Relaxed structures from a DFT study of NH2 adsorbed on Ir(111) precovered with 5.8 NH per nm²

They can include metastable forms and reference structures, such as a clean host or a free molecule. Learned potentials proposed many of the starting structures, and made any amorphous part.

A slab (H8Ir96N7), relaxed in rev-vdW-DF2 with the first 64 atoms held:
111
Lattice="10.9144 0 0 -5.4572 9.4522 0 0 0 27.5" pbc="T T F"
Ir 1.364 0.788 6
Ir 4.093 0.788 6
Ir 6.822 0.788 6
Ir 9.55 0.788 6
Ir 0 3.151 6
Ir 2.729 3.151 6
Ir 5.457 3.151 6
Ir 8.186 3.151 6
Ir -1.364 5.514 6
Ir 1.364 5.514 6
Ir 4.093 5.514 6
Ir 6.822 5.514 6
Ir -2.729 7.877 6
Ir 0 7.877 6
Ir 2.729 7.877 6
Ir 5.457 7.877 6
Ir 0 0 8.228
Ir 2.729 0 8.228
Ir 5.457 0 8.228
Ir 8.186 0 8.228
Ir -1.364 2.363 8.228
Ir 1.364 2.363 8.228
Ir 4.093 2.363 8.228
Ir 6.822 2.363 8.228
Ir -2.729 4.726 8.228
Ir 0 4.726 8.228
Ir 2.729 4.726 8.228
Ir 5.457 4.726 8.228
Ir -4.093 7.089 8.228
Ir -1.364 7.089 8.228
Ir 1.364 7.089 8.228
Ir 4.093 7.089 8.228
Ir 0 1.575 10.456
Ir 2.729 1.575 10.456
Ir 5.457 1.575 10.456
Ir 8.186 1.575 10.456
Ir -1.364 3.938 10.456
Ir 1.364 3.938 10.456
Ir 4.093 3.938 10.456
Ir 6.822 3.938 10.456
Ir -2.729 6.301 10.456
Ir 0 6.301 10.456
Ir 2.729 6.301 10.456
Ir 5.457 6.301 10.456
Ir -4.093 8.665 10.456
Ir -1.364 8.665 10.456
Ir 1.364 8.665 10.456
Ir 4.093 8.665 10.456
Ir 1.364 0.788 12.684
Ir 4.093 0.788 12.684
Ir 6.822 0.788 12.684
Ir 9.55 0.788 12.684
Ir 0 3.151 12.684
Ir 2.729 3.151 12.684
Ir 5.457 3.151 12.684
Ir 8.186 3.151 12.684
Ir -1.364 5.514 12.684
Ir 1.364 5.514 12.684
Ir 4.093 5.514 12.684
Ir 6.822 5.514 12.684
Ir -2.729 7.877 12.684
Ir 0 7.877 12.684
Ir 2.729 7.877 12.684
Ir 5.457 7.877 12.684
Ir -0.002 0.002 14.888
Ir 5.459 0.01 14.904
Ir 4.087 2.349 14.9
Ir -1.346 2.377 14.923
Ir 1.347 2.356 14.939
Ir 6.844 2.353 14.931
Ir 0 4.733 14.912
Ir 2.739 4.709 14.895
Ir 5.468 4.722 14.907
Ir 8.173 4.726 14.864
Ir -4.078 7.096 14.924
Ir -1.362 7.083 14.92
Ir 1.366 7.092 14.875
Ir 4.084 7.072 14.876
Ir -2.729 9.437 14.915
Ir 2.733 9.447 14.916
Ir 8.247 1.52 17.118
Ir 2.729 1.567 17.105
Ir 5.45 1.579 17.129
Ir 4.112 3.914 17.121
Ir -1.384 3.979 17.082
Ir 1.405 3.95 17.11
Ir -2.723 6.289 17.127
Ir 2.761 6.256 17.148
Ir 5.425 6.315 17.093
Ir 4.034 8.584 17.105
Ir -1.338 8.677 17.124
Ir 1.393 8.71 17.162
Ir -0.039 1.66 17.326
Ir 6.834 3.941 17.252
Ir 0.011 6.306 17.264
Ir -4.048 8.627 17.286
N 1.438 0.838 18.446
N 5.415 3.111 18.445
N 1.44 5.461 18.442
N 5.383 7.822 18.428
N 0.014 7.972 18.438
N -2.669 4.764 18.461
N 9.414 1.568 18.859
H 9.406 0.72 19.434
H 9.353 2.412 19.434
H 1.472 0.853 19.47
H 5.384 3.104 19.468
H -2.672 4.813 19.486
H 1.469 5.463 19.466
H 5.375 7.761 19.45
H 0.003 7.982 19.461

A slab (H8Ir96N7), relaxed in rev-vdW-DF2 with the first 64 atoms held:
111
Lattice="10.9144 0 0 -5.4572 9.4522 0 0 0 27.5" pbc="T T F"
Ir 1.364 0.788 6
Ir 4.093 0.788 6
Ir 6.822 0.788 6
Ir 9.55 0.788 6
Ir 0 3.151 6
Ir 2.729 3.151 6
Ir 5.457 3.151 6
Ir 8.186 3.151 6
Ir -1.364 5.514 6
Ir 1.364 5.514 6
Ir 4.093 5.514 6
Ir 6.822 5.514 6
Ir -2.729 7.877 6
Ir 0 7.877 6
Ir 2.729 7.877 6
Ir 5.457 7.877 6
Ir 0 0 8.228
Ir 2.729 0 8.228
Ir 5.457 0 8.228
Ir 8.186 0 8.228
Ir -1.364 2.363 8.228
Ir 1.364 2.363 8.228
Ir 4.093 2.363 8.228
Ir 6.822 2.363 8.228
Ir -2.729 4.726 8.228
Ir 0 4.726 8.228
Ir 2.729 4.726 8.228
Ir 5.457 4.726 8.228
Ir -4.093 7.089 8.228
Ir -1.364 7.089 8.228
Ir 1.364 7.089 8.228
Ir 4.093 7.089 8.228
Ir 0 1.575 10.456
Ir 2.729 1.575 10.456
Ir 5.457 1.575 10.456
Ir 8.186 1.575 10.456
Ir -1.364 3.938 10.456
Ir 1.364 3.938 10.456
Ir 4.093 3.938 10.456
Ir 6.822 3.938 10.456
Ir -2.729 6.301 10.456
Ir 0 6.301 10.456
Ir 2.729 6.301 10.456
Ir 5.457 6.301 10.456
Ir -4.093 8.665 10.456
Ir -1.364 8.665 10.456
Ir 1.364 8.665 10.456
Ir 4.093 8.665 10.456
Ir 1.364 0.788 12.684
Ir 4.093 0.788 12.684
Ir 6.822 0.788 12.684
Ir 9.55 0.788 12.684
Ir 0 3.151 12.684
Ir 2.729 3.151 12.684
Ir 5.457 3.151 12.684
Ir 8.186 3.151 12.684
Ir -1.364 5.514 12.684
Ir 1.364 5.514 12.684
Ir 4.093 5.514 12.684
Ir 6.822 5.514 12.684
Ir -2.729 7.877 12.684
Ir 0 7.877 12.684
Ir 2.729 7.877 12.684
Ir 5.457 7.877 12.684
Ir 5.468 0.004 14.924
Ir 8.182 0.003 14.888
Ir -1.356 2.365 14.901
Ir 4.081 2.352 14.916
Ir 6.825 2.357 14.943
Ir 0.011 4.725 14.878
Ir 2.743 4.722 14.913
Ir 5.452 4.72 14.879
Ir 8.173 4.725 14.893
Ir -4.085 7.099 14.903
Ir -1.354 7.089 14.893
Ir 1.36 7.089 14.882
Ir 4.098 7.062 14.895
Ir -2.725 9.444 14.882
Ir 5.455 9.447 14.907
Ir 1.358 2.341 14.962
Ir -1.341 3.96 17.041
Ir 8.236 1.605 17.121
Ir 1.394 3.967 17.1
Ir 5.498 6.33 17.136
Ir -2.672 6.362 17.129
Ir -1.311 8.58 17.143
Ir 4.096 8.597 17.053
Ir -4.102 8.653 17.132
Ir 1.397 8.665 17.139
Ir 5.552 1.534 17.247
Ir 4.101 3.934 17.154
Ir -0.047 6.301 17.167
Ir -0.061 1.638 17.302
Ir 2.711 1.602 17.264
Ir 6.905 3.946 17.261
Ir 2.809 6.26 17.297
N 1.327 0.724 18.433
N 4.133 0.685 18.4
N 5.462 3.168 18.426
N 1.301 5.481 18.426
N 6.893 5.613 18.413
N 2.768 7.947 18.439
N 9.412 1.581 18.853
H 4.139 0.663 19.425
H 9.428 0.731 19.424
H 9.373 2.421 19.437
H 1.292 5.459 19.449
H 6.889 5.627 19.436
H 1.325 0.717 19.459
H 5.449 3.168 19.452
H 2.769 7.929 19.464

A slab (H8Ir96N7), relaxed in rev-vdW-DF2 with the first 64 atoms held:
111
Lattice="10.9144 0 0 -5.4572 9.4522 0 0 0 27.5" pbc="T T F"
Ir 1.364 0.788 6
Ir 4.093 0.788 6
Ir 6.822 0.788 6
Ir 9.55 0.788 6
Ir 0 3.151 6
Ir 2.729 3.151 6
Ir 5.457 3.151 6
Ir 8.186 3.151 6
Ir -1.364 5.514 6
Ir 1.364 5.514 6
Ir 4.093 5.514 6
Ir 6.822 5.514 6
Ir -2.729 7.877 6
Ir 0 7.877 6
Ir 2.729 7.877 6
Ir 5.457 7.877 6
Ir 0 0 8.228
Ir 2.729 0 8.228
Ir 5.457 0 8.228
Ir 8.186 0 8.228
Ir -1.364 2.363 8.228
Ir 1.364 2.363 8.228
Ir 4.093 2.363 8.228
Ir 6.822 2.363 8.228
Ir -2.729 4.726 8.228
Ir 0 4.726 8.228
Ir 2.729 4.726 8.228
Ir 5.457 4.726 8.228
Ir -4.093 7.089 8.228
Ir -1.364 7.089 8.228
Ir 1.364 7.089 8.228
Ir 4.093 7.089 8.228
Ir 0 1.575 10.456
Ir 2.729 1.575 10.456
Ir 5.457 1.575 10.456
Ir 8.186 1.575 10.456
Ir -1.364 3.938 10.456
Ir 1.364 3.938 10.456
Ir 4.093 3.938 10.456
Ir 6.822 3.938 10.456
Ir -2.729 6.301 10.456
Ir 0 6.301 10.456
Ir 2.729 6.301 10.456
Ir 5.457 6.301 10.456
Ir -4.093 8.665 10.456
Ir -1.364 8.665 10.456
Ir 1.364 8.665 10.456
Ir 4.093 8.665 10.456
Ir 1.364 0.788 12.684
Ir 4.093 0.788 12.684
Ir 6.822 0.788 12.684
Ir 9.55 0.788 12.684
Ir 0 3.151 12.684
Ir 2.729 3.151 12.684
Ir 5.457 3.151 12.684
Ir 8.186 3.151 12.684
Ir -1.364 5.514 12.684
Ir 1.364 5.514 12.684
Ir 4.093 5.514 12.684
Ir 6.822 5.514 12.684
Ir -2.729 7.877 12.684
Ir 0 7.877 12.684
Ir 2.729 7.877 12.684
Ir 5.457 7.877 12.684
Ir 2.725 0.013 14.89
Ir 1.354 2.368 14.938
Ir 4.111 2.355 14.892
Ir 6.85 2.36 14.94
Ir 9.545 2.361 14.904
Ir -2.726 4.737 14.892
Ir 0.011 4.724 14.891
Ir 2.733 4.732 14.9
Ir 5.449 4.72 14.914
Ir -1.366 7.079 14.925
Ir 1.369 7.097 14.912
Ir 4.093 7.07 14.882
Ir 6.816 7.084 14.893
Ir -5.449 9.448 14.922
Ir 0.003 9.443 14.886
Ir 2.745 9.448 14.91
Ir -0.034 1.558 17.125
Ir 2.763 1.57 17.12
Ir 5.484 1.562 17.124
Ir 4.12 3.874 17.132
Ir -1.359 3.956 17.053
Ir 6.817 3.957 17.103
Ir 0.025 6.312 17.109
Ir 4.149 8.611 17.061
Ir -4.066 8.722 17.144
Ir -1.362 8.677 17.107
Ir 1.335 8.684 17.116
Ir 2.736 6.332 17.235
Ir 5.431 6.272 17.242
Ir 8.247 1.64 17.335
Ir 1.321 3.9 17.286
Ir -2.652 6.284 17.293
N 6.782 0.76 18.434
N 2.791 3.083 18.438
N -2.698 7.973 18.432
N 6.834 5.437 18.457
N 1.306 5.553 18.457
N 4.101 7.174 18.485
N 9.701 1.588 18.865
H 9.7 0.743 19.443
H -1.145 2.435 19.435
H 6.739 0.759 19.458
H 2.808 3.055 19.461
H 6.814 5.418 19.482
H 1.296 5.586 19.481
H 4.096 7.167 19.511
H -2.665 8.002 19.455

A slab (H6Ir96N6), relaxed in rev-vdW-DF2 with the first 64 atoms held:
108
Lattice="10.9144 0 0 -5.4572 9.4522 0 0 0 27.5" pbc="T T F"
Ir 1.364 0.788 6
Ir 4.093 0.788 6
Ir 6.822 0.788 6
Ir 9.55 0.788 6
Ir 0 3.151 6
Ir 2.729 3.151 6
Ir 5.457 3.151 6
Ir 8.186 3.151 6
Ir -1.364 5.514 6
Ir 1.364 5.514 6
Ir 4.093 5.514 6
Ir 6.822 5.514 6
Ir -2.729 7.877 6
Ir 0 7.877 6
Ir 2.729 7.877 6
Ir 5.457 7.877 6
Ir 0 0 8.228
Ir 2.729 0 8.228
Ir 5.457 0 8.228
Ir 8.186 0 8.228
Ir -1.364 2.363 8.228
Ir 1.364 2.363 8.228
Ir 4.093 2.363 8.228
Ir 6.822 2.363 8.228
Ir -2.729 4.726 8.228
Ir 0 4.726 8.228
Ir 2.729 4.726 8.228
Ir 5.457 4.726 8.228
Ir -4.093 7.089 8.228
Ir -1.364 7.089 8.228
Ir 1.364 7.089 8.228
Ir 4.093 7.089 8.228
Ir 0 1.575 10.456
Ir 2.729 1.575 10.456
Ir 5.457 1.575 10.456
Ir 8.186 1.575 10.456
Ir -1.364 3.938 10.456
Ir 1.364 3.938 10.456
Ir 4.093 3.938 10.456
Ir 6.822 3.938 10.456
Ir -2.729 6.301 10.456
Ir 0 6.301 10.456
Ir 2.729 6.301 10.456
Ir 5.457 6.301 10.456
Ir -4.093 8.665 10.456
Ir -1.364 8.665 10.456
Ir 1.364 8.665 10.456
Ir 4.093 8.665 10.456
Ir 1.364 0.788 12.684
Ir 4.093 0.788 12.684
Ir 6.822 0.788 12.684
Ir 9.55 0.788 12.684
Ir 0 3.151 12.684
Ir 2.729 3.151 12.684
Ir 5.457 3.151 12.684
Ir 8.186 3.151 12.684
Ir -1.364 5.514 12.684
Ir 1.364 5.514 12.684
Ir 4.093 5.514 12.684
Ir 6.822 5.514 12.684
Ir -2.729 7.877 12.684
Ir 0 7.877 12.684
Ir 2.729 7.877 12.684
Ir 5.457 7.877 12.684
Ir 0 0.001 14.887
Ir 5.461 0.009 14.905
Ir -1.351 2.371 14.91
Ir 1.368 2.369 14.902
Ir 4.091 2.354 14.895
Ir 6.831 2.365 14.901
Ir -0.003 4.731 14.92
Ir 2.743 4.717 14.901
Ir 5.469 4.731 14.912
Ir 8.181 4.722 14.88
Ir -4.076 7.095 14.926
Ir -1.36 7.079 14.92
Ir 1.369 7.087 14.878
Ir 4.091 7.08 14.895
Ir -2.725 9.439 14.92
Ir 2.731 9.441 14.903
Ir 8.262 1.497 17.063
Ir 2.728 1.571 17.114
Ir 5.46 1.581 17.126
Ir -1.367 3.898 17.139
Ir 1.398 3.934 17.125
Ir 4.12 3.916 17.125
Ir -2.71 6.274 17.132
Ir 2.765 6.263 17.143
Ir 5.43 6.323 17.105
Ir -1.333 8.671 17.124
Ir -0.011 1.626 17.168
Ir 6.847 3.926 17.249
Ir 4.034 8.641 17.171
Ir 1.403 8.725 17.163
Ir 0.017 6.3 17.264
Ir -4.032 8.635 17.293
N 1.372 0.871 18.426
N 5.427 3.105 18.443
N 1.449 5.456 18.438
N 5.393 7.837 18.428
N 0.026 7.97 18.434
N -2.651 4.749 18.452
H 1.393 0.905 19.45
H 5.398 3.091 19.467
H -2.629 4.747 19.476
H 1.47 5.446 19.461
H 5.369 7.817 19.451
H 0.019 7.987 19.458
